Relaxed structures from a DFT study of the hcp Ru(0001) / Al3-terminated C15 Al2La(111) junction

They can include metastable forms and reference structures, such as a clean host or a free molecule. Learned potentials proposed many of the starting structures, and made any amorphous part.

The stack (Al33La12Ru65), relaxed in r2SCAN under constraints:
110
Lattice="9.8562 0 0 -4.9281 8.5358 0 0 0 34" pbc="T T F"
Ru 5.686 0.219 6.5
Ru 3.033 0.875 6.5
Ru 0.379 1.532 6.5
Ru 7.582 2.189 6.5
Ru 4.928 2.845 6.5
Ru 2.275 3.502 6.5
Ru -0.379 4.158 6.5
Ru 6.824 4.815 6.5
Ru 4.17 5.472 6.5
Ru 1.516 6.128 6.5
Ru -1.137 6.785 6.5
Ru -3.791 7.441 6.5
Ru 3.412 8.098 6.5
Ru 0 0 8.619
Ru 7.203 0.657 8.619
Ru 4.549 1.313 8.619
Ru 1.895 1.97 8.619
Ru -0.758 2.626 8.619
Ru 6.444 3.283 8.619
Ru 3.791 3.94 8.619
Ru 1.137 4.596 8.619
Ru -1.516 5.253 8.619
Ru 5.686 5.909 8.619
Ru 3.033 6.566 8.619
Ru 0.379 7.223 8.619
Ru -2.275 7.879 8.619
Ru 5.684 0.216 10.732
Ru 3.04 0.896 10.745
Ru 0.378 1.532 10.729
Ru 7.578 2.183 10.744
Ru 2.27 3.506 10.743
Ru -0.401 4.156 10.745
Ru 1.513 6.132 10.732
Ru -1.135 6.786 10.732
Ru -3.786 7.443 10.744
Ru 3.424 8.081 10.745
Ru 4.926 2.847 10.751
Ru 6.823 4.813 10.751
Ru 4.171 5.472 10.751
Ru 7.195 0.606 12.838
Ru 1.095 4.627 12.836
Ru 0.378 7.223 12.839
Ru -2.229 7.9 12.836
Ru 0.024 0.016 12.864
Ru 4.587 1.32 12.874
Ru 1.867 1.984 12.863
Ru -0.759 2.597 12.864
Ru 6.436 3.278 12.865
Ru 3.788 3.949 12.864
Ru -1.543 5.283 12.873
Ru 5.694 5.907 12.865
Ru 3.018 6.529 12.873
Ru 3.055 0.992 14.898
Ru 7.562 2.111 14.9
Ru 2.212 3.558 14.897
Ru -0.49 4.124 14.899
Ru -3.712 7.468 14.899
Ru 3.495 8.02 14.9
Ru 5.729 0.152 14.994
Ru 0.377 1.534 14.966
Ru 4.898 2.917 14.981
Ru 6.78 4.758 14.982
Ru 4.244 5.464 14.982
Ru 1.436 6.126 14.992
Ru -1.101 6.859 14.992
Al 7.63 0.342 16.99
Al 5.269 1.52 17.019
Al 2.99 2.739 17.015
Al 7.901 3.189 17.019
Al 0.653 4.402 16.986
Al -2.039 5.772 17.019
Al 2.852 5.864 17.018
Al 5.048 7.224 17.018
Al -2.197 8.406 16.988
La 5.313 4.385 18.511
La 0.385 7.231 18.48
La 0.39 1.54 18.58
Al 6.963 1.588 19.309
Al 2.064 4.358 19.308
Al -2.944 7.211 19.309
La 3.672 1.511 19.938
La -1.242 4.406 19.939
La 3.634 7.239 19.939
Al 1.188 0.119 21.624
Al 6.122 0.118 21.634
Al 8.603 1.552 21.625
Al 1.208 2.952 21.624
Al 6.128 2.979 21.628
Al 3.681 4.379 21.628
Al 1.205 5.815 21.634
Al 6.115 5.799 21.628
Al -1.258 7.225 21.633
La 3.666 1.541 23.42
La -1.262 4.386 23.42
La 3.666 7.232 23.42
Al 0.381 1.541 24.004
Al 5.309 4.386 24.004
Al 0.381 7.232 24.004
La 6.952 1.541 24.588
La 2.023 4.386 24.588
La -2.905 7.232 24.588
Al 4.487 0.118 26.368
Al 9.416 0.118 26.368
Al 2.023 1.541 26.368
Al -0.441 2.964 26.368
Al 4.487 2.964 26.368
Al 6.952 4.386 26.368
Al -0.441 5.809 26.368
Al 4.487 5.809 26.368
Al 2.023 7.232 26.368

The stack (Al33La12Ru65), relaxed in r2SCAN under constraints:
110
Lattice="9.8562 0 0 -4.9281 8.5358 0 0 0 34" pbc="T T F"
Ru 5.686 0.219 6.5
Ru 3.033 0.875 6.5
Ru 0.379 1.532 6.5
Ru 7.582 2.189 6.5
Ru 4.928 2.845 6.5
Ru 2.275 3.502 6.5
Ru -0.379 4.158 6.5
Ru 6.824 4.815 6.5
Ru 4.17 5.472 6.5
Ru 1.516 6.128 6.5
Ru -1.137 6.785 6.5
Ru -3.791 7.441 6.5
Ru 3.412 8.098 6.5
Ru 0 0 8.619
Ru 7.203 0.657 8.619
Ru 4.549 1.313 8.619
Ru 1.895 1.97 8.619
Ru -0.758 2.626 8.619
Ru 6.444 3.283 8.619
Ru 3.791 3.94 8.619
Ru 1.137 4.596 8.619
Ru -1.516 5.253 8.619
Ru 5.686 5.909 8.619
Ru 3.033 6.566 8.619
Ru 0.379 7.223 8.619
Ru -2.275 7.879 8.619
Ru 5.685 0.216 10.733
Ru 3.037 0.897 10.739
Ru 0.378 1.532 10.748
Ru 7.583 2.187 10.739
Ru 4.928 2.846 10.748
Ru 2.271 3.501 10.738
Ru -0.402 4.153 10.74
Ru 6.822 4.816 10.748
Ru 4.168 5.471 10.747
Ru 1.512 6.131 10.733
Ru -1.135 6.786 10.733
Ru -3.793 7.444 10.739
Ru 3.427 8.083 10.74
Ru 7.207 0.611 12.834
Ru 1.093 4.613 12.831
Ru 0.378 7.223 12.832
Ru -2.241 7.907 12.833
Ru 0.026 0.034 12.864
Ru 4.593 1.317 12.863
Ru 1.849 1.977 12.861
Ru -0.744 2.584 12.863
Ru 6.437 3.284 12.862
Ru 3.793 3.945 12.861
Ru -1.543 5.29 12.864
Ru 5.687 5.903 12.862
Ru 3.012 6.525 12.864
Ru 3.058 0.968 14.881
Ru 7.549 2.114 14.896
Ru 2.221 3.566 14.891
Ru -0.471 4.137 14.882
Ru -3.709 7.453 14.896
Ru 3.473 8.03 14.884
Ru 5.725 0.156 14.978
Ru 4.916 2.909 14.969
Ru 6.775 4.778 14.971
Ru 4.226 5.45 14.971
Ru 1.44 6.127 14.977
Ru -1.103 6.854 14.976
Ru 0.376 1.529 15.685
Al 7.73 0.455 16.985
Al 5.269 1.52 16.997
Al 2.885 2.608 16.998
Al -1.788 3.169 17.001
Al 0.7 4.266 16.979
Al -2.042 5.777 16.998
Al 2.851 5.873 16.998
Al 4.986 7.388 17.005
Al -2.348 8.443 16.983
La 5.311 4.388 18.368
La 0.382 7.234 18.367
La 0.387 1.547 18.781
Al 6.938 1.589 19.32
Al 2.075 4.382 19.319
Al -2.934 7.195 19.32
La 3.672 1.515 19.951
La -1.245 4.409 19.952
La 3.632 7.239 19.952
Al 6.117 0.118 21.64
Al 6.122 2.985 21.634
Al 3.685 4.383 21.635
Al 1.203 5.822 21.641
Al 6.113 5.797 21.634
Al -1.255 7.225 21.641
Al 1.196 0.106 21.682
Al 8.584 1.554 21.683
Al 1.216 2.97 21.683
La 3.666 1.543 23.439
La -1.262 4.389 23.439
La 3.666 7.234 23.439
Al 0.38 1.543 24.023
Al 5.308 4.389 24.023
Al 0.38 7.234 24.023
La 6.951 1.543 24.606
La 2.023 4.389 24.606
La -2.905 7.234 24.606
Al 4.487 0.121 26.387
Al 9.415 0.121 26.387
Al 2.023 1.543 26.387
Al -0.441 2.966 26.387
Al 4.487 2.966 26.387
Al 6.951 4.389 26.387
Al -0.441 5.811 26.387
Al 4.487 5.811 26.387
Al 2.023 7.234 26.387

The stack (Al33La12Ru65), relaxed in r2SCAN under constraints:
110
Lattice="9.8562 0 0 -4.9281 8.5358 0 0 0 34" pbc="T T F"
Ru 5.686 0.219 6.5
Ru 3.033 0.875 6.5
Ru 0.379 1.532 6.5
Ru 7.582 2.189 6.5
Ru 4.928 2.845 6.5
Ru 2.275 3.502 6.5
Ru -0.379 4.158 6.5
Ru 6.824 4.815 6.5
Ru 4.17 5.472 6.5
Ru 1.516 6.128 6.5
Ru -1.137 6.785 6.5
Ru -3.791 7.441 6.5
Ru 3.412 8.098 6.5
Ru 0 0 8.619
Ru 7.203 0.657 8.619
Ru 4.549 1.313 8.619
Ru 1.895 1.97 8.619
Ru -0.758 2.626 8.619
Ru 6.444 3.283 8.619
Ru 3.791 3.94 8.619
Ru 1.137 4.596 8.619
Ru -1.516 5.253 8.619
Ru 5.686 5.909 8.619
Ru 3.033 6.566 8.619
Ru 0.379 7.223 8.619
Ru -2.275 7.879 8.619
Ru 5.676 0.22 10.738
Ru 3.03 0.881 10.741
Ru 0.39 1.525 10.748
Ru 7.576 2.184 10.74
Ru 4.927 2.845 10.745
Ru 2.28 3.509 10.738
Ru -0.368 4.159 10.738
Ru 6.825 4.806 10.738
Ru 4.175 5.47 10.741
Ru 1.507 6.14 10.739
Ru -1.144 6.772 10.739
Ru -3.803 7.434 10.749
Ru 3.411 8.111 10.748
Ru -0.746 2.606 12.842
Ru 3.041 6.588 12.843
Ru -2.3 7.876 12.843
Ru 9.855 -0.001 12.872
Ru 7.166 0.66 12.853
Ru 4.553 1.307 12.862
Ru 1.916 1.998 12.852
Ru 6.446 3.289 12.863
Ru 3.783 3.937 12.863
Ru 1.178 4.613 12.857
Ru -1.524 5.206 12.858
Ru 5.698 5.875 12.853
Ru 0.34 7.25 12.856
Ru 2.999 0.863 14.925
Ru 0.447 1.538 14.932
Ru 7.611 2.167 14.924
Ru 4.927 2.845 14.944
Ru -0.268 4.101 14.88
Ru 4.172 5.509 14.925
Ru 1.507 6.253 14.88
Ru -1.245 6.715 14.883
Ru -3.821 7.379 14.933
Ru 3.373 8.155 14.934
Ru 5.652 0.21 15.03
Ru 2.284 3.537 15.029
Ru 6.848 4.79 15.031
Al 1.665 0.121 16.952
Al 4.25 1.429 17.018
Al 8.924 1.382 16.954
Al 6.497 2.961 17.018
Al 4.053 4.143 17.019
Al -1.125 4.543 17.044
Al 1.573 5.286 17.042
Al 4.207 7.038 16.954
Al -0.417 7.242 17.041
La 1.533 2.729 18.55
La -3.319 5.851 18.55
La 1.808 8.494 18.554
Al 3.371 0.041 19.287
Al 8.145 2.892 19.287
Al 3.292 5.604 19.288
La 0 0.001 19.925
La 4.93 2.846 19.935
La 0.003 5.688 19.911
Al 2.465 1.424 21.616
Al 7.395 1.419 21.619
Al -0.007 2.845 21.628
Al 2.452 4.244 21.616
Al -2.472 4.292 21.617
Al 4.937 5.69 21.618
Al -2.454 7.122 21.627
Al 2.474 7.101 21.629
Al 0.033 8.532 21.616
La 4.934 2.843 23.405
La 0.006 5.689 23.405
La -4.922 8.534 23.405
Al 1.649 2.843 23.989
Al -3.279 5.689 23.989
Al 1.649 8.534 23.989
La -1.637 2.843 24.572
La 3.292 5.689 24.572
La -1.637 8.534 24.572
Al 0.828 1.421 26.353
Al 5.756 1.421 26.353
Al 3.292 2.843 26.353
Al 0.828 4.266 26.353
Al 5.756 4.266 26.353
Al -1.637 5.689 26.353
Al -4.101 7.111 26.353
Al 0.828 7.111 26.353
Al 3.292 8.534 26.353

One of the parted halves (Ru65), relaxed in r2SCAN with the first 26 atoms held:
65
Lattice="9.8562 0 0 -4.9281 8.5358 0 0 0 34" pbc="T T F"
Ru 5.686 0.219 6.5
Ru 3.033 0.875 6.5
Ru 0.379 1.532 6.5
Ru 7.582 2.189 6.5
Ru 4.928 2.845 6.5
Ru 2.275 3.502 6.5
Ru -0.379 4.158 6.5
Ru 6.824 4.815 6.5
Ru 4.17 5.472 6.5
Ru 1.516 6.128 6.5
Ru -1.137 6.785 6.5
Ru -3.791 7.441 6.5
Ru 3.412 8.098 6.5
Ru 0 0 8.619
Ru 7.203 0.657 8.619
Ru 4.549 1.313 8.619
Ru 1.895 1.97 8.619
Ru -0.758 2.626 8.619
Ru 6.444 3.283 8.619
Ru 3.791 3.94 8.619
Ru 1.137 4.596 8.619
Ru -1.516 5.253 8.619
Ru 5.686 5.909 8.619
Ru 3.033 6.566 8.619
Ru 0.379 7.223 8.619
Ru -2.275 7.879 8.619
Ru 5.683 0.219 10.738
Ru 3.03 0.875 10.738
Ru 0.376 1.533 10.738
Ru 7.578 2.189 10.738
Ru 4.925 2.846 10.738
Ru 2.271 3.502 10.738
Ru -0.382 4.158 10.738
Ru 6.82 4.816 10.738
Ru 4.167 5.472 10.738
Ru 1.513 6.128 10.738
Ru -1.141 6.785 10.738
Ru -3.794 7.442 10.738
Ru 3.408 8.098 10.738
Ru -0.001 0 12.874
Ru 7.202 0.657 12.876
Ru 4.548 1.314 12.874
Ru 1.895 1.971 12.875
Ru -0.759 2.627 12.874
Ru 6.443 3.284 12.874
Ru 3.79 3.94 12.875
Ru 1.137 4.596 12.875
Ru -1.517 5.253 12.875
Ru 5.685 5.91 12.875
Ru 3.032 6.566 12.875
Ru 0.378 7.223 12.874
Ru -2.275 7.88 12.875
Ru 5.686 0.221 14.907
Ru 3.029 0.878 14.907
Ru 0.377 1.533 14.908
Ru 7.58 2.192 14.908
Ru 4.927 2.845 14.908
Ru 2.274 3.505 14.907
Ru -0.38 4.159 14.907
Ru 6.821 4.818 14.907
Ru 4.168 5.473 14.907
Ru 1.514 6.131 14.908
Ru -1.139 6.785 14.907
Ru -3.791 7.444 14.908
Ru 3.41 8.099 14.907

One of the parted halves (Al33La12), relaxed in r2SCAN with the first 18 atoms held:
45
Lattice="9.8562 0 0 -4.9281 8.5358 0 0 0 34" pbc="T T F"
La 4.934 2.843 23.405
La 0.006 5.689 23.405
La -4.922 8.534 23.405
Al 1.649 2.843 23.989
Al -3.279 5.689 23.989
Al 1.649 8.534 23.989
La -1.637 2.843 24.572
La 3.292 5.689 24.572
La -1.637 8.534 24.572
Al 0.828 1.421 26.353
Al 5.756 1.421 26.353
Al 3.292 2.843 26.353
Al 0.828 4.266 26.353
Al 5.756 4.266 26.353
Al -1.637 5.689 26.353
Al -4.101 7.111 26.353
Al 0.828 7.111 26.353
Al 3.292 8.534 26.353
Al 1.637 -0.001 16.977
Al -0.811 1.414 16.976
Al 4.116 1.433 16.971
Al 6.563 2.847 16.974
Al -0.811 4.277 16.977
Al 4.116 4.257 16.971
Al 1.637 5.69 16.974
Al -0.814 7.103 16.971
Al 4.117 7.122 16.97
La 6.575 0 18.518
La 1.647 2.845 18.524
La -3.281 5.689 18.523
Al 3.29 0 19.25
Al -1.638 2.846 19.25
Al 3.291 5.69 19.249
La 0.006 0 19.951
La 4.934 2.846 19.955
La 0.008 5.693 19.952
Al 2.469 1.422 21.618
Al 7.399 1.42 21.618
Al 0.007 2.844 21.62
Al -2.458 4.268 21.618
Al 2.469 4.267 21.618
Al 4.935 5.69 21.62
Al -2.459 7.111 21.618
Al 2.47 7.113 21.618
Al 0.007 8.535 21.619
